Relaxed crystal structures

U2Co6Al19 (C2/m), relaxed in r2SCAN:
{"group": "C2/m", "cell": {"a": 17.457, "b": 11.934, "c": 8.111, "beta": 103.95}, "sites": [["U", "4i", 0.2206, 0, 0.2261], ["U", "4i", 0.2209, 0, 0.746], ["Co", "4i", 0.0601, 0, 0.405], ["Co", "4i", 0.0616, 0, 0.9059], ["Co", "8j", 0.1157, 0.3016, 0.6704], ["Co", "8j", 0.1206, 0.3, 0.1883], ["Al", "4g", 0, 0.3311, 0], ["Al", "4i", 0.4119, 0, 0.8141], ["Al", "4i", 0.4193, 0, 0.3618], ["Al", "8j", 0.027, 0.3256, 0.3634], ["Al", "8j", 0.0522, 0.1176, 0.1549], ["Al", "8j", 0.0543, 0.1169, 0.648], ["Al", "8j", 0.1379, 0.1742, 0.9445], ["Al", "8j", 0.1483, 0.1659, 0.4483], ["Al", "8j", 0.1642, 0.3872, 0.9522], ["Al", "8j", 0.1826, 0.3835, 0.4656], ["Al", "8j", 0.2477, 0.2505, 0.7627]]}

CoCu2Al7 (P4/mnc), relaxed in r2SCAN:
{"group": "P4/mnc", "cell": {"a": 6.249, "c": 14.627}, "sites": [["Co", "4e", 0, 0, 0.2982], ["Cu", "8h", 0.2723, 0.0912, 0], ["Al", "4e", 0, 0, 0.1316], ["Al", "8g", 0.1557, 0.6557, 0.25], ["Al", "16i", 0.2041, 0.4132, 0.1]]}

CoBe7Al4 (R-3m), relaxed in r2SCAN:
{"group": "R-3m", "cell": {"a": 4.41, "c": 21.898}, "sites": [["Co", "3a", 0, 0, 0], ["Be", "3b", 0, 0, 0.5], ["Be", "18h", 0.5018, 0.4982, 0.2488], ["Al", "6c", 0, 0, 0.1877], ["Al", "6c", 0, 0, 0.3144]]}

CoBe3Al2 (P63/mmc), relaxed in r2SCAN:
{"group": "P6_3/mmc", "cell": {"a": 4.356, "c": 7.534}, "sites": [["Co", "2a", 0, 0, 0], ["Be", "6h", 0.8386, 0.6772, 0.25], ["Al", "4f", "1/3", "2/3", 0.0512]]}

CoBe3Al2 (P4332), relaxed in r2SCAN:
{"group": "P4_332", "cell": {"a": 6.282}, "sites": [["Co", "4b", 0.625, 0.625, 0.625], ["Be", "12d", 0.125, 0.374, 0.876], ["Al", "8c", 0.007, 0.007, 0.007]]}

CoBe2Al3 (C2/m), relaxed in r2SCAN:
{"group": "C2/m", "cell": {"a": 8.123, "b": 4.518, "c": 4.681, "beta": 125.69}, "sites": [["Co", "2a", 0, 0, 0], ["Al", "2c", 0, 0, 0.5], ["Be", "4f", 0.25, 0.25, 0.5], ["Al", "4i", 0.3746, 0, 0.1074]]}

CoBe3Al2 (R3m), relaxed in r2SCAN:
{"group": "R3m", "cell": {"a": 4.358, "c": 11.256}, "sites": [["Al", "3a", 0, 0, 0], ["Be", "9b", 0.501, 0.499, 0.4975], ["Co", "3a", 0, 0, 0.371], ["Al", "3a", 0, 0, 0.6145]]}

CoBe3Al2 (Pmna), relaxed in r2SCAN:
{"group": "Pmna", "cell": {"a": 4.358, "b": 4.486, "c": 6.314}, "sites": [["Co", "2a", 0, 0, 0], ["Be", "2d", 0, 0.5, 0], ["Be", "4g", 0.25, 0.7487, 0.25], ["Al", "4h", 0, 0.2335, 0.373]]}
